Relaxed structures from a DFT study of an O vacancy near the interface of amorphous Al2O3 on amorphous InGa3Zn2O8

They can include metastable forms and reference structures, such as a clean host or a free molecule. Learned potentials proposed many of the starting structures, and made any amorphous part.

A periodic cell (Al104Ga60In20O315Zn40, charge +2), relaxed in HSE06:
539
Lattice="11 11 0 -11 11 0 0 0 25.3497" pbc="T T T"
Ga -2.633 3.955 0.203
O -3.141 9.361 0.226
O 7.861 9.366 0.223
Ga -2.634 14.918 0.218
O 0.274 9.9 0.286
O 0.277 20.907 0.272
In 2.525 3.908 0.391
In 2.527 14.901 0.411
O -5.409 7.204 0.657
O 5.616 7.195 0.721
Zn -3.49 11.294 0.684
Zn 7.54 11.311 0.695
Zn -7.421 11.705 0.673
Zn 3.575 11.693 0.683
Ga -1.42 9.09 0.934
Ga -5.459 16.24 0.932
Ga 5.54 16.245 0.933
Ga -1.415 20.092 0.913
Ga 3.439 7.335 0.979
Ga 3.458 18.345 0.963
O -2.06 5.511 1.134
O 3.686 5.467 1.123
O -2.04 16.476 1.129
O 3.685 16.474 1.114
In -0.026 6.2 1.237
O 1.513 7.721 1.183
O -5.216 14.183 1.193
O 5.786 14.2 1.186
In -0.014 17.191 1.223
O 1.527 18.721 1.165
O -2.015 2.882 1.577
O -2.018 13.849 1.601
O 0.342 1.009 1.729
Zn -0.065 2.897 1.656
O -7.71 10.137 1.738
O 0.35 11.992 1.742
O -8.038 13.327 1.675
O 2.965 13.314 1.688
Zn -0.068 13.879 1.662
O 3.273 10.141 1.764
Zn -9.551 9.702 1.871
Zn 1.436 9.691 1.901
O 8.987 10.551 2.129
O -2.01 10.542 2.152
O -4.716 11.355 2.198
O 6.289 11.376 2.192
O 0.749 15.484 2.338
O -1.116 18.803 2.311
O 0.718 4.506 2.365
O -1.109 7.815 2.351
Ga -4.943 13.101 2.607
Ga 6.06 13.122 2.606
O -7.054 7.835 2.738
O 3.944 7.828 2.741
Zn -2.686 17.434 2.729
O -5.002 5.537 2.763
Zn -2.687 6.454 2.75
O -4.99 16.513 2.764
O -3.754 8.025 3.081
O 7.26 8.017 3.084
Ga -0.693 11.383 3.141
Ga 10.294 11.396 3.122
Zn -2.319 3.744 3.23
Ga -5.379 7.306 3.314
Ga 5.629 7.293 3.28
Zn -2.33 14.702 3.252
Ga -7.13 9.905 3.442
Ga 3.859 9.91 3.464
In -3.695 10.023 3.475
In 7.296 10.022 3.451
Ga -8.167 13.044 3.457
Ga 2.834 13.029 3.472
O 0.398 9.858 3.635
O 0.384 20.852 3.574
O -6.333 13.557 3.85
O 0.968 6.76 3.92
O -3.707 13.449 3.941
O 7.307 13.502 3.908
O 4.665 13.572 3.852
Zn -6.218 15.589 3.876
Zn 4.784 15.606 3.887
O 0.956 17.743 3.883
Ga -0.278 19.095 3.937
Ga -0.273 8.1 3.99
Ga 1.266 4.856 4.088
O -8.108 11.382 4.135
Ga 1.269 15.836 4.068
O 2.883 11.377 4.175
O -0.959 1.847 4.278
O -2.281 5.288 4.289
Zn 2.832 7.15 4.267
O -0.958 12.825 4.306
O -2.28 16.267 4.272
Zn 2.811 18.152 4.261
O -5.569 9.77 4.391
O 5.437 9.78 4.385
O 1.767 2.98 4.584
O 1.769 13.97 4.598
O 3.124 5.225 4.655
O 3.112 16.228 4.651
O 8.629 10.707 4.924
O -8.04 8.929 5
O 2.986 8.919 5.011
O -2.366 10.676 4.967
O -5.846 7.225 5.141
O 5.182 7.224 5.125
Zn -9.392 10.358 5.084
Zn 1.634 10.329 5.17
Ga -2.654 12.531 5.202
Ga 8.335 12.566 5.166
Ga -5.478 13.476 5.538
Ga 5.492 13.503 5.548
O -5.064 15.281 5.592
O 5.935 15.299 5.611
O -0.939 19.054 5.62
O -0.89 8.072 5.697
Zn -0.256 2.943 5.844
O 0.566 4.747 5.85
O 0.54 15.724 5.817
Ga -6.395 8.85 5.941
Ga 4.644 8.85 5.935
Zn -0.263 13.933 5.872
O -4.309 12.195 6.137
O 6.664 12.198 6.052
In -3.145 5.017 6.188
In -3.164 16.012 6.156
Zn 4.845 5.862 6.388
Zn 4.846 16.87 6.42
O -2.218 2.902 6.469
In 2.484 3.873 6.498
O -2.22 13.904 6.477
In 2.463 14.905 6.504
Zn -0.228 17.37 6.559
Zn -0.176 6.385 6.661
In -1.808 9.615 6.732
In 9.15 9.619 6.662
O -6.904 13.453 6.726
O 4.067 13.472 6.738
O 0.627 21.335 6.69
O 0.77 10.294 6.85
O -6.425 10.436 6.973
O 4.578 10.441 6.976
O 7.134 9.214 7.238
O -3.805 9.219 7.315
Ga -4.667 10.822 7.343
Ga 6.349 10.861 7.286
O 1.005 2.513 7.447
O -1.801 16.766 7.436
O -1.786 5.778 7.467
O 0.993 13.557 7.536
O 1.328 18.09 7.5
O -4.655 16.992 7.649
O 3.669 5.089 7.715
O -4.651 6.026 7.662
O 1.32 7.114 7.697
O 4.259 8.057 7.748
Zn -9.453 11.647 7.742
O 3.632 16.121 7.733
O -6.73 8.054 7.757
Ga 0.894 19.797 7.761
Zn 1.549 11.704 7.855
Ga 0.964 8.829 8.019
O 8.918 11.312 8.029
O -1.968 11.355 8.019
Ga -6.512 12.921 8.431
Ga 4.483 12.942 8.437
In -2.93 13.211 8.419
O -0.858 19.906 8.439
In 8.114 13.27 8.452
O -0.826 9.034 8.642
Ga 3.937 9.784 8.65
O 6.175 12.19 8.635
Zn 2.933 17.763 8.639
Zn 2.967 6.687 8.731
In 6.196 7.832 8.731
Ga -7.099 9.784 8.65
O -4.835 12.146 8.696
In -4.764 7.835 8.79
O -8.915 9.516 8.915
O -7.807 11.737 8.864
O 3.229 11.712 8.89
Ga -5.528 15.819 8.931
Ga 5.517 15.855 8.964
O -3.822 4.01 9.1
O -3.846 14.966 9.118
Ga 0.425 2.781 9.214
Zn -2.168 5.201 9.247
O 2.195 9.431 9.226
Zn -2.2 16.13 9.175
Ga 0.375 13.72 9.309
O -1.289 3.279 9.52
O -5.513 9.672 9.648
O -1.345 14.232 9.574
O 4.495 14.338 9.626
O 0.312 0.902 9.674
O 5.495 9.678 9.703
Ga -1.269 10.887 9.719
Ga 9.659 10.972 9.723
O -6.483 14.285 9.65
O 0.381 11.859 9.767
Ga -1.489 18.926 9.837
O 1.665 3.959 9.899
O 4.856 6.29 9.923
O -3.196 18.305 9.907
O -6.062 6.315 9.977
O -3.145 7.3 9.988
Ga -1.446 7.959 10.033
O 1.511 14.951 10.092
Zn -9.026 11.061 10.338
O -0.9 17.261 10.306
O -0.802 6.294 10.352
Zn 6.425 11.295 10.442
Zn 2.231 11.088 10.534
O -2.731 11.922 10.503
O 8.304 12.061 10.5
Zn -4.689 11.208 10.559
O 2.247 18.005 10.623
O 2.317 6.861 10.836
Ga 3.131 3.306 10.861
Ga 3.147 14.398 10.86
O -1.213 20.483 10.921
O -1.169 9.515 11.105
In 0.826 16.618 11.123
In 0.784 5.396 11.249
O -7.988 9.84 11.36
O 2.586 12.794 11.52
In -1.816 2.651 11.648
O -8.517 12.714 11.553
In -2.104 13.606 11.557
Zn -3.234 17.335 11.629
Ga 4.297 6.343 11.711
Zn -3.188 6.351 11.784
O 3.064 9.87 11.771
Ga 4.452 17.423 11.762
Ga 2.239 19.345 11.948
O 5.498 11.973 11.996
O -0.001 3.561 12.075
O -2.791 4.495 12.14
O 3.651 4.582 12.092
Ga 2.234 8.293 12.064
O -5.614 11.986 12.104
O -2.757 15.498 12.135
O 3.576 15.731 12.053
O 6.01 6.806 12.371
O -4.928 6.982 12.431
O -0.255 13.707 12.399
Zn -7.301 11.175 12.571
Zn 4.632 10.343 12.653
Ga -1.178 20.063 12.736
O -0.705 1.081 12.784
Ga 1.087 1.483 12.815
Ga 1.248 12.612 12.754
Ga -1.114 9.075 12.928
O -2.589 18.867 12.879
O 0.558 19.15 12.875
O -2.51 7.859 13.025
O 3.495 18.484 13.01
O 3.565 7.465 13.075
O 0.629 8.264 13.075
O 0.411 16.407 13.142
O 0.68 5.617 13.343
Ga 6.192 12.942 13.338
Ga 6.676 8.082 13.536
O -9.049 10.986 13.541
O 1.089 11.009 13.505
O -2.779 12.644 13.48
Ga -4.654 12.658 13.491
Ga -4.27 8.257 13.624
O 8.037 13.138 13.584
O 5.983 14.719 13.65
O 6.243 9.918 13.719
O -4.797 14.506 13.713
Al -3.159 4.118 13.826
Zn -6.68 15.089 13.798
Zn 4.091 15.15 13.791
Al -3.173 15.27 13.825
Al 0.153 4.03 13.854
O -4.481 10.045 13.915
Al 0.044 14.826 13.875
O 1.556 13.871 14.007
O 1.353 2.745 14.057
Al 0.583 17.854 14.142
O 9.669 10.011 14.295
Al 0.689 7.006 14.356
O -1.351 10.028 14.491
Ga 9.432 11.971 14.515
O -1.466 4.03 14.604
O -1.593 14.941 14.607
O -3.517 5.603 14.811
Ga -1.702 11.838 14.827
O -3.532 16.716 14.785
Al -7.319 7.465 14.86
Al 3.721 7.475 14.89
O 4.242 5.675 15.039
O 3.276 9.368 14.989
Al 1.806 10.484 15.007
O 5.497 12.377 15.035
O 4.18 16.689 15.049
O -5.238 7.596 15.148
O 5.771 7.622 15.129
O -7.679 9.247 15.15
O 1.997 17.674 15.117
Al -9.011 10.439 15.202
O -5.437 12.34 15.198
O -0.747 18.225 15.213
O 2.1 6.759 15.309
Al 6.413 10.856 15.254
O -0.689 7.264 15.382
O 3.367 3.397 15.489
Al -4.591 10.786 15.477
O 3.307 14.426 15.579
Al -5.138 5.783 15.651
Al -5.125 16.812 15.706
Al -1.052 19.974 15.734
O -0.483 1.886 15.848
Al 1.469 2.479 15.829
Al 2.573 5.071 15.846
Al -2.252 6.476 15.768
O 8.025 11.347 15.817
O -0.464 12.894 15.774
Al 1.559 13.495 15.788
O 0.737 15.225 15.813
Al 2.49 16.089 15.843
Al -2.286 17.515 15.831
O 0.866 4.262 15.882
O 2.298 11.9 15.949
Al -1.066 8.965 16.028
O -2.743 8.199 16.136
O 0.648 9.624 16.06
O -2.99 11.277 16.093
O -8.707 11.935 16.064
O -2.705 19.277 16.096
O 0.59 20.653 16.058
Al -6.178 13.674 16.226
Al 4.821 13.684 16.165
Al -1.186 3.536 16.383
Al -1.153 14.54 16.392
O 5.71 9.828 16.466
O -5.129 15.126 16.512
O 5.843 15.106 16.484
Al 4.021 9.422 16.622
O -5.323 9.73 16.629
Al 6.61 8.275 16.744
Al -4.401 8.181 16.809
Al -6.985 9.279 16.815
O -1.988 5.153 16.944
O 4.018 7.692 16.908
O 8.122 13.837 16.939
O -1.993 16.14 16.931
O -7.029 7.553 16.974
O -2.842 13.803 17.007
O -4.29 6.346 17.209
O -4.224 17.422 17.175
Al -3.644 4.391 17.38
Al 8.028 12.163 17.43
Al -3.616 15.34 17.408
O 2.668 5.285 17.591
O -8.165 10.16 17.639
Al -3.014 12.177 17.623
O 4.383 12.887 17.632
O 2.542 16.262 17.581
O 2.935 10.192 17.652
O -6.645 12.918 17.704
O 1.613 13.533 17.73
O 1.599 2.558 17.77
Al 1.195 9.613 17.765
Al 1.083 20.598 17.823
Al -8.289 11.993 17.938
Al 2.751 11.999 17.899
Al 2.914 6.975 18.108
O -0.761 9.104 18.104
O -0.628 3.456 18.184
O 1.455 7.948 18.224
O -0.586 14.452 18.199
Al 2.846 17.913 18.155
O 1.424 18.918 18.227
Al 1.283 4.329 18.325
O 6.61 11.592 18.314
O -0.71 20.109 18.298
O -4.438 11.57 18.416
Al 1.224 15.305 18.384
O -4.096 8.488 18.537
O 6.904 8.56 18.461
O -1.535 11.819 18.504
O 9.419 11.804 18.461
Al -0.022 1.807 18.558
O 0.204 5.712 18.579
O -10.06 11.228 18.604
O 0.972 11.199 18.58
Al 0.018 12.788 18.558
O 0.168 16.713 18.637
Al -3.691 17.858 18.94
Al -1.451 5.039 18.953
Al -3.672 6.79 18.972
Al -0.174 7.415 18.959
Al -1.48 16.052 19
Al -0.202 18.436 19.011
O -3.422 4.764 19.098
O -1.923 6.838 19.081
O -3.416 15.742 19.103
O -1.956 17.844 19.084
Al 5.209 12.538 19.2
Al -5.827 12.496 19.26
Al 6.447 10.068 19.405
Al -1.436 10.247 19.354
Al 9.523 10.277 19.402
O -6.302 9.335 19.573
Al -4.578 9.962 19.552
O 3.546 6.797 19.729
O 4.803 9.348 19.66
O -7.574 11.892 19.69
O 3.468 11.931 19.657
O 3.527 17.746 19.75
O 1.978 4.242 20.05
O -4.974 6.415 20.124
O 6.03 6.421 20.076
O -4.975 13.874 20.149
O 6.032 13.891 20.124
O 1.966 15.223 20.075
O 8.021 10.081 20.248
O -2.919 10.159 20.234
O 0.582 12.891 20.25
O 0.54 1.922 20.262
Al 1.093 11.14 20.48
Al -9.956 11.172 20.5
Al -4.791 15.675 20.534
Al 6.207 15.673 20.54
Al -6.056 7.816 20.563
Al 4.983 7.824 20.631
O -8.892 9.719 20.595
O 2.197 9.732 20.596
O 5.781 11.456 20.613
O -1.135 4.692 20.679
O 0.263 7.49 20.672
Al -7.204 10.41 20.69
Al 3.867 10.47 20.674
O -5.258 11.425 20.683
O -1.147 15.679 20.708
O 0.231 18.468 20.725
Al 3.027 5.501 20.791
O -0.446 10.309 20.773
Al 3.018 16.474 20.835
O -0.522 21.4 20.835
Al 1.398 3.047 21.242
Al 1.405 14.013 21.264
O 4.448 4.603 21.383
O -4.662 8.736 21.362
O 4.439 15.571 21.394
Al 0.127 5.82 21.536
Al 1.807 8.141 21.53
Al -4.354 12.78 21.497
Al 6.647 12.799 21.478
Al 1.771 19.144 21.546
O 6.338 8.554 21.604
Al 0.125 16.797 21.572
O -7.329 8.225 21.838
O 1.887 6.249 21.9
O 3.672 8.169 21.876
Al -3.283 9.618 21.882
Al 7.683 9.552 21.907
O 1.89 17.252 21.931
O -3.737 4.861 22.028
O -2.68 13.348 21.967
O 8.323 13.335 21.966
O -3.752 15.877 22.036
Al -2.059 4.19 22.133
Al -2.081 15.192 22.155
O -9.913 11.42 22.292
O 1.098 11.403 22.272
O 2.774 13.425 22.264
O -8.231 13.458 22.252
O 0.513 4.004 22.391
O 0.53 14.989 22.401
O -7.044 10.912 22.493
O 4 10.916 22.482
Al -0.282 10.182 22.592
Al -0.302 21.195 22.62
O -1.82 9.069 22.715
Al -6.785 14.392 22.657
Al 4.214 14.367 22.666
O -1.825 20.049 22.733
O -1.122 6.043 22.773
O -3.806 11.126 22.841
O 7.176 11.095 22.843
O 5.701 13.435 22.843
O -1.138 17.001 22.809
O -5.308 13.436 22.851
O 0.895 8.824 23.038
Al 2.569 11.803 23.05
O 0.89 19.837 23.044
Al -8.444 11.84 23.051
O -5.904 6.434 23.34
Al -4.349 5.777 23.421
Al -6.72 7.934 23.445
Al -4.356 16.776 23.445
O 5.07 6.387 23.456
Al -1.663 7.485 23.541
Al 4.289 7.912 23.478
Al -5.553 10.837 23.489
Al 5.454 10.809 23.528
Al -2.458 12.398 23.472
Al 8.51 12.358 23.459
Al -1.673 18.466 23.554
O -1.683 3.773 23.924
O -0.969 11.485 23.871
O 10.011 11.484 23.888
O -1.679 14.712 23.931
O -3.349 7.136 23.986
O -5.501 9.15 24.043
O -3.348 18.114 24.036
Al 0.082 3.99 24.059
O 5.46 9.145 24.135
Al 0.085 14.964 24.067
O -6.892 14.485 24.417
O 4.11 14.487 24.42
O -8.029 8.047 24.616
O 2.96 8.035 24.636
O 2.148 11.544 24.7
O -8.856 11.578 24.704
O -4.305 4.615 24.818
Al 1.127 8.401 24.784
Al -5.241 13.585 24.767
Al 5.759 13.582 24.768
O -4.298 15.588 24.827
Al 1.131 19.404 24.779
O -5.829 11.852 24.903
O 5.157 11.861 24.907
O -3.426 12.91 24.872
O 7.569 12.91 24.859
O 0.964 5.165 25.014
O -0.667 7.718 24.995
Al -4.349 8.206 25.021
O 0.969 16.148 25.007
O -0.654 18.71 24.988
O 0.557 2.616 25.062
Al 6.65 8.197 25.057
O 0.567 13.595 25.073
Al 0.434 0.773 25.221
Al 0.441 11.754 25.227
